Relaxed surfaces of K2Li2Zn3S5 (I-4)

Miller indices refer to the conventional cell with roughly a = 8.8 Å, c = 13.0 Å. A slab's termination, or an adsorbate's site, needn't be the most stable one. Unless it was free, the lattice is the bulk crystal's, which may come from another functional.

A (001) slab (8 K, 8 Li, 20 S and 12 Zn atoms), relaxed in r2SCAN:
48
Lattice="8.8301 0 0 0 8.8301 0 0 0 28.9949" pbc="T T F"
K 3.499 1.892 8.327
K 5.331 6.938 8.327
S 6.141 0.822 9.774
S 0.931 2.668 9.816
S 7.899 6.162 9.816
S 2.689 8.008 9.774
S 4.415 4.415 9.863
Zn 7.965 1.653 11.011
Zn 0 4.415 11.008
Zn 0.865 7.177 11.011
Li 5.354 2.63 11.15
Li 3.476 6.2 11.15
Zn 4.415 0 11.192
Li 1.795 0.904 11.208
Zn 2.717 3.543 11.243
Zn 6.113 5.287 11.243
Li 7.035 7.926 11.208
S 7.173 3.499 12.422
S 1.657 5.331 12.422
S 0 0 12.465
S 3.575 1.764 12.523
S 5.255 7.066 12.523
K 6.129 1.12 14.497
K 1.12 2.701 14.497
K 7.71 6.129 14.497
K 2.701 7.71 14.497
S 0 0 16.53
S 7.066 3.575 16.472
S 1.764 5.255 16.472
S 3.499 1.657 16.573
S 5.331 7.173 16.573
Li 7.926 1.795 17.787
Zn 5.287 2.717 17.752
Li 2.63 3.476 17.845
Zn 0 4.415 17.803
Li 6.2 5.354 17.845
Zn 3.543 6.113 17.752
Li 0.904 7.035 17.787
Zn 4.415 0 17.986
Zn 1.653 0.865 17.984
Zn 7.177 7.965 17.984
S 4.415 4.415 19.132
S 6.162 0.931 19.179
S 0.822 2.689 19.221
S 8.008 6.141 19.221
S 2.668 7.899 19.179
K 6.938 3.499 20.668
K 1.892 5.331 20.668

A (001) slab (8 K, 8 Li, 20 S and 12 Zn atoms), relaxed in r2SCAN with the first 19 atoms held:
48
Lattice="8.8301 0 0 0 8.8301 0 0 0 27.0144" pbc="T T F"
Zn 7.942 1.658 11.096
Li 5.318 2.626 11.126
Li 3.512 6.204 11.126
Zn 0.888 7.172 11.096
Zn 4.415 0 11.153
Li 1.789 0.903 11.18
Zn 2.757 3.527 11.21
Zn 0 4.415 11.153
Zn 6.073 5.303 11.21
Li 7.041 7.927 11.18
S 0 0 12.503
S 3.563 1.754 12.507
S 7.121 3.516 12.461
S 1.71 5.314 12.461
S 5.267 7.076 12.507
K 6.118 1.14 14.507
K 1.14 2.712 14.526
K 7.691 6.118 14.526
K 2.712 7.691 14.507
K 3.378 1.732 8.136
K 7.092 3.349 8.11
K 1.738 5.481 8.11
K 5.452 7.098 8.136
S 6.162 0.86 9.727
S 4.415 4.415 9.724
S 2.668 7.97 9.727
S 0.894 2.713 9.762
S 7.936 6.117 9.762
S 0 0 16.162
S 7.091 3.571 16.22
S 1.739 5.259 16.22
S 3.549 1.685 16.264
S 5.282 7.145 16.264
Li 7.938 1.788 17.568
Zn 5.341 2.754 17.637
Li 2.656 3.486 17.642
Li 6.175 5.344 17.642
Zn 3.489 6.076 17.637
Li 0.893 7.042 17.568
Zn 4.415 0 17.734
Zn 1.674 0.865 17.682
Zn 0 4.415 17.692
Zn 7.156 7.965 17.682
S 6.175 0.907 18.865
S 0.858 2.629 18.88
S 4.415 4.415 18.899
S 7.972 6.201 18.88
S 2.655 7.923 18.865

A (213) slab (16 K, 16 Li, 40 S and 24 Zn atoms), relaxed in r2SCAN with the first 48 atoms held:
96
Lattice="9.1781 0 0 4.2476 19.2823 0 0 0 26.0497" pbc="T T F"
Zn 6.301 16.904 10.744
Zn 2.794 1.31 10.823
Zn 4.589 9.098 10.821
Zn 5.529 12.881 10.788
Zn 3.732 5.297 10.929
K 6.79 0.466 11.375
S 0.602 1.866 11.426
S 1.476 5.74 11.41
S 2.343 9.616 11.389
S 3.24 13.483 11.408
K 8.415 8.519 11.512
S 4.02 17.266 11.468
K 9.928 15.745 11.599
S 4.293 3.057 11.653
S 5.148 6.979 11.733
S 6.016 10.78 11.699
S 6.803 14.717 11.718
S 7.702 18.521 11.713
K 7.332 4.51 11.762
Li 2.02 3.569 12.279
Li 2.872 7.484 12.291
Li 3.78 11.306 12.299
Zn 4.589 15.164 12.303
Li 5.438 19.012 12.342
Zn 11.231 9.753 13.707
Zn 9.52 1.947 13.785
Zn 1.282 5.729 13.752
Zn 11.972 13.441 13.787
Zn 12.91 17.428 13.893
K 6.79 12.597 14.339
S 7.273 2.465 14.353
S 8.171 6.332 14.372
S 8.951 10.115 14.432
S 9.78 13.997 14.39
S 10.654 17.871 14.374
K 4.167 1.368 14.476
K 5.68 8.594 14.563
S 4.293 15.188 14.617
S 1.768 3.629 14.663
S 2.555 7.565 14.682
S 3.455 11.37 14.677
K 7.332 16.641 14.725
S 5.148 19.109 14.697
Li 11.198 15.7 15.243
Li 7.802 0.333 15.255
Li 8.71 4.154 15.262
Zn 9.52 8.012 15.267
Li 10.368 11.861 15.306
Zn 5.384 0.763 8.013
Zn 6.196 4.787 8.026
Zn 6.998 8.572 8.019
Zn 7.921 12.402 8.132
Zn 8.728 16.252 8.062
S 8.546 10.203 8.249
S 7.711 6.407 8.308
S 9.42 14.113 8.316
S 10.251 17.928 8.338
S 3.18 1.37 8.412
S 6.738 2.594 8.416
S 4.796 9.009 8.436
S 6.548 16.78 8.423
S 3.96 5.167 8.471
S 5.701 12.895 8.452
K 3.541 15.715 8.628
K 1.762 7.724 8.737
K 9.932 3.577 8.767
K 11.566 11.685 8.95
Zn 4.495 3.044 9.337
Li 6.201 10.739 9.296
Li 7.051 14.632 9.305
Li 7.926 18.473 9.302
Li 5.384 6.923 9.371
Zn 6.969 2.633 16.73
Zn 9.473 14.076 16.804
Zn 10.418 17.824 16.783
Zn 7.702 6.318 16.88
Zn 8.608 10.296 16.914
K 2.644 5.46 17.172
S 7.265 14.578 17.193
S 6.377 10.72 17.261
S 8.144 18.445 17.32
S 4.699 3.004 17.433
S 5.545 6.85 17.441
K 3.264 9.566 17.445
K 1.381 1.294 17.529
K 4.236 13.696 17.472
S 8.394 4.219 17.642
S 9.245 8.053 17.585
S 10.901 15.754 17.642
S 7.42 0.428 17.657
S 10.07 11.93 17.677
Zn 5.159 0.885 17.889
Li 7.676 12.495 18.11
Li 6.832 8.626 18.156
Li 8.539 16.254 18.191
Li 6.074 4.732 18.306

A (112) slab (12 K, 12 Li, 30 S and 18 Zn atoms), relaxed in r2SCAN with the first 26 atoms held:
72
Lattice="9.1781 0 0 0 12.4876 0 0 0 29.289" pbc="T T F"
Zn 5.272 3.122 12.356
Zn 5.272 9.366 12.356
S 3.026 10.004 12.785
S 6.699 11.208 12.81
K 9.097 8.967 13.165
Li 4.462 11.861 13.268
Zn 4.415 5.699 13.363
S 2.159 6.244 13.726
S 5.83 7.523 13.745
Zn 3.477 1.801 14.207
Li 3.555 8.147 14.167
K 8.015 5.132 14.359
S 4.976 3.695 14.598
S 1.285 2.484 14.661
K 7.473 1.112 14.943
Zn 2.736 10.687 15.005
Li 2.702 4.341 15.085
S 4.138 0 15.563
S 0.455 11.21 15.623
Zn 1.965 6.788 16.003
Li 1.873 0.626 16.058
K 6.363 9.764 16.111
S 8.854 7.521 16.463
S 3.238 8.793 16.471
Zn 1.024 3.122 16.933
Zn 1.024 9.366 16.933
Zn 0.401 3.157 8.16
S 7.338 3.849 8.197
S 1.861 4.774 8.314
K 4.285 2.875 8.416
Li 8.911 5.641 8.558
S 0.873 1.047 8.81
Zn 8.512 11.922 8.959
S 6.293 0.05 9.18
Li 7.722 1.904 9.498
S 9.167 9.853 9.598
Zn 7.633 8.262 9.889
K 3.015 11.378 9.879
S 5.415 8.729 10.095
K 2.474 7.197 10.279
Zn 6.998 4.483 10.379
Li 6.796 10.628 10.453
S 8.379 6.349 10.854
S 4.724 4.961 11.05
Zn 6.211 0.576 11.445
K 1.505 3.448 11.467
Li 6.068 6.861 11.476
S 3.913 1.279 11.906
S 7.503 2.578 11.87
S 7.956 3.735 17.362
S 2.44 4.965 17.387
K 4.836 2.858 17.701
Li 0.19 5.622 17.865
Zn 0.278 11.902 17.99
S 1.625 1.29 18.328
S 7.159 12.403 18.324
Li 8.543 1.914 18.759
Zn 8.354 8.013 18.802
K 3.903 11.397 18.875
S 0.794 9.94 19.203
K 3.339 7.347 19.328
S 6.246 8.748 19.317
Zn 7.597 4.491 19.592
Li 7.663 10.486 19.671
S 9.039 6.229 20.152
Zn 6.641 0.885 20.276
S 5.347 5.044 20.296
K 2.04 3.48 20.592
Li 6.765 6.924 20.71
S 8.03 2.577 21.06
S 4.617 1.184 21.161
Zn 5.727 3.119 21.291

A (103) slab (12 K, 12 Li, 30 S and 18 Zn atoms), relaxed in r2SCAN with the first 28 atoms held:
72
Lattice="8.8301 0 0 -4.415 14.8555 0 0 0 27.964" pbc="T T F"
S 4.415 10.941 11.779
Li 0.903 13.906 11.817
S 4.415 1.244 12.187
Zn 3.527 13.056 12.282
Li -2.626 12.345 12.55
S 0.852 9.375 12.569
K 5.555 4.57 12.745
S -3.516 14.557 12.924
Zn 0 11.552 12.982
S 6.125 7.825 13.408
Li 2.626 10.735 13.367
K 1.703 3.176 13.475
Zn 5.303 10.099 13.784
S 1.754 12.924 13.804
S 2.705 6.221 14.222
Li -0.903 9.222 14.196
K 7.127 1.144 14.507
Zn 1.658 8.382 14.529
S -1.754 11.406 14.575
S -0.852 4.63 14.979
Zn 4.415 7.616 14.982
K -1.14 14.589 15.202
Zn -1.658 6.798 15.333
S 3.516 9.732 15.374
S 4.415 3.068 15.777
Li 0.903 6.033 15.815
S 0 8.227 16.185
Zn 3.527 5.183 16.281
S 0.201 4.281 7.784
S 5.272 2.321 8.555
Li 1.855 5.784 8.564
Zn -0.705 6.185 8.728
Li 7.198 3.552 8.942
S 0.769 7.851 8.959
K -3.427 12.781 9.027
Zn 4.704 4.369 9.307
S 1.723 0.846 9.415
S 5.988 6.173 9.54
Zn 0.982 3.176 9.619
K 1.561 10.833 9.746
Li 3.515 2.183 10.128
S 2.716 14.037 10.245
Zn 6.1 1.414 10.495
S 2.758 4.464 10.507
K -1.635 8.844 10.654
Zn -0.006 0.685 10.952
S -0.872 12.486 10.962
K 3.102 7.489 11.212
S 7.955 2.801 11.261
Zn -1.666 14.72 11.333
Li 6.206 4.43 16.528
S 0.853 1.49 16.624
K 1.171 11.679 16.725
S 5.332 6.719 16.949
Zn 0.012 3.63 17.017
K -2.888 10.421 17.264
S 1.818 14.746 17.435
Li 2.622 2.834 17.499
S 1.774 5.108 17.807
Zn 5.289 2.275 17.875
K 2.783 8.312 18.203
S -1.612 13.034 18.245
Li 7.97 1.377 18.485
Zn 1.688 0.369 18.561
S 7.069 3.553 18.564
Zn -0.056 14.538 18.681
K -0.924 6.391 18.922
Zn 3.179 13.522 18.882
S 3.496 11.342 18.989
S 3.606 1.694 19.387
Li -3.42 12.668 19.854
S -4.324 14.854 20.15
